Relaxed crystal structures

Tm3Pt4 (R-3), relaxed in r2SCAN:
{"group": "R-3", "cell": {"a": 12.953, "c": 5.648}, "sites": [["Tm", "18f", 0.0419, 0.2103, 0.2371], ["Pt", "3a", 0, 0, 0], ["Pt", "3b", 0, 0, 0.5], ["Pt", "18f", 0.0526, 0.2709, 0.7195]]}

ThPt2Sn (P63/mmc), relaxed in r2SCAN:
{"group": "P6_3/mmc", "cell": {"a": 4.61, "c": 9.402}, "sites": [["Th", "2c", "1/3", "2/3", 0.25], ["Sn", "2a", 0, 0, 0], ["Pt", "4f", "1/3", "2/3", 0.5881]]}

Sr2Pt2Au (Immm), relaxed in r2SCAN:
{"group": "Immm", "cell": {"a": 4.668, "b": 5.671, "c": 8.992}, "sites": [["Au", "2a", 0, 0, 0], ["Pt", "4h", 0.5, 0.2634, 0], ["Sr", "4j", 0, 0.5, 0.1974]]}

Ba2Pt2Au (Immm), relaxed in r2SCAN:
{"group": "Immm", "cell": {"a": 4.896, "b": 5.663, "c": 9.419}, "sites": [["Au", "2a", 0, 0, 0], ["Pt", "4h", 0.5, 0.2521, 0], ["Ba", "4j", 0, 0.5, 0.1933]]}

Tm6IrPt6Au (R-3), relaxed in r2SCAN:
{"group": "R-3", "cell": {"a": 12.948, "c": 5.657}, "sites": [["Tm", "18f", 0.0434, 0.2136, 0.2234], ["Ir", "3a", 0, 0, 0], ["Au", "3b", 0, 0, 0.5], ["Pt", "18f", 0.0527, 0.2689, 0.7129]]}

Ba2Pt2Au (Cmce), relaxed in r2SCAN:
{"group": "Cmce", "cell": {"a": 5.776, "b": 10.586, "c": 8.574}, "sites": [["Ba", "8f", 0, 0.157, 0.4056], ["Au", "4a", 0, 0, 0], ["Pt", "8e", 0.25, 0.4101, 0.25]]}

Sr2Pt2Au (Cmce), relaxed in r2SCAN:
{"group": "Cmce", "cell": {"a": 5.664, "b": 10.087, "c": 8.382}, "sites": [["Sr", "8f", 0, 0.1567, 0.4051], ["Au", "4a", 0, 0, 0], ["Pt", "8e", 0.25, 0.4039, 0.25]]}

Lu3Pt4 (R-3), relaxed in r2SCAN:
{"group": "R-3", "cell": {"a": 12.906, "c": 5.642}, "sites": [["Lu", "18f", 0.0426, 0.2112, 0.2358], ["Pt", "3a", 0, 0, 0], ["Pt", "3b", 0, 0, 0.5], ["Pt", "18f", 0.0523, 0.27, 0.7192]]}

Sr2Pt2Ag (Immm), relaxed in r2SCAN:
{"group": "Immm", "cell": {"a": 4.63, "b": 5.764, "c": 8.989}, "sites": [["Ag", "2a", 0, 0, 0], ["Pt", "4h", 0.5, 0.2663, 0], ["Sr", "4j", 0, 0.5, 0.1988]]}

Ba2Pt2Ag (Immm), relaxed in r2SCAN:
{"group": "Immm", "cell": {"a": 4.838, "b": 5.74, "c": 9.486}, "sites": [["Ag", "2a", 0, 0, 0], ["Pt", "4h", 0.5, 0.2533, 0], ["Ba", "4j", 0, 0.5, 0.1939]]}

Ra2Pt2Ag (Immm), relaxed in PBEsol:
{"group": "Immm", "cell": {"a": 4.806, "b": 5.702, "c": 9.702}, "sites": [["Ag", "2a", 0, 0, 0], ["Pt", "4h", 0.5, 0.2529, 0], ["Ra", "4j", 0, 0.5, 0.1938]]}

Ra2Pt2Ag (Immm), relaxed in r2SCAN:
{"group": "Immm", "cell": {"a": 4.888, "b": 5.789, "c": 9.851}, "sites": [["Ag", "2a", 0, 0, 0], ["Pt", "4h", 0.5, 0.25, 0], ["Ra", "4j", 0, 0.5, 0.1926]]}

Ra2Pt2Cu (Immm), relaxed in PBEsol:
{"group": "Immm", "cell": {"a": 4.535, "b": 5.653, "c": 9.908}, "sites": [["Cu", "2a", 0, 0, 0], ["Pt", "4h", 0.5, 0.2398, 0], ["Ra", "4j", 0, 0.5, 0.189]]}

Ra4PdPt4Cd (C2/m), relaxed in PBEsol:
{"group": "C2/m", "cell": {"a": 10.878, "b": 5.671, "c": 9.59, "beta": 116.13}, "sites": [["Cd", "2a", 0, 0, 0], ["Pd", "2c", 0, 0, 0.5], ["Pt", "8j", -0.0015, 0.2492, 0.2492], ["Ra", "4i", 0.7003, 0, 0.109], ["Ra", "4i", 0.6861, 0, 0.5857]]}

Sr4Pt5Cd (C2/m), relaxed in PBEsol:
{"group": "C2/m", "cell": {"a": 10.108, "b": 5.608, "c": 9.17, "beta": 116.77}, "sites": [["Cd", "2a", 0, 0, 0], ["Pt", "2c", 0, 0, 0.5], ["Pt", "8j", -0.0035, 0.2609, 0.2486], ["Sr", "4i", 0.7011, 0, 0.1106], ["Sr", "4i", 0.6942, 0, 0.5884]]}

Sr4PdPt4Cd (C2/m), relaxed in r2SCAN:
{"group": "C2/m", "cell": {"a": 10.173, "b": 5.706, "c": 9.245, "beta": 116.97}, "sites": [["Cd", "2a", 0, 0, 0], ["Pd", "2c", 0, 0, 0.5], ["Pt", "8j", -0.0023, 0.2619, 0.2475], ["Sr", "4i", 0.7013, 0, 0.1094], ["Sr", "4i", 0.6942, 0, 0.5894]]}

Ra4Pt5Cd (C2/m), relaxed in PBEsol:
{"group": "C2/m", "cell": {"a": 10.88, "b": 5.66, "c": 9.572, "beta": 115.93}, "sites": [["Cd", "2a", 0, 0, 0], ["Pt", "2c", 0, 0, 0.5], ["Pt", "8j", -0.0018, 0.2491, 0.2501], ["Ra", "4i", 0.7007, 0, 0.1103], ["Ra", "4i", 0.6859, 0, 0.5849]]}

Ba4Pt5Cd (C2/m), relaxed in r2SCAN:
{"group": "C2/m", "cell": {"a": 10.731, "b": 5.674, "c": 9.633, "beta": 116.53}, "sites": [["Cd", "2a", 0, 0, 0], ["Pt", "2c", 0, 0, 0.5], ["Pt", "8j", -0.0014, 0.2503, 0.2497], ["Ba", "4i", 0.7021, 0, 0.1125], ["Ba", "4i", 0.6852, 0, 0.584]]}
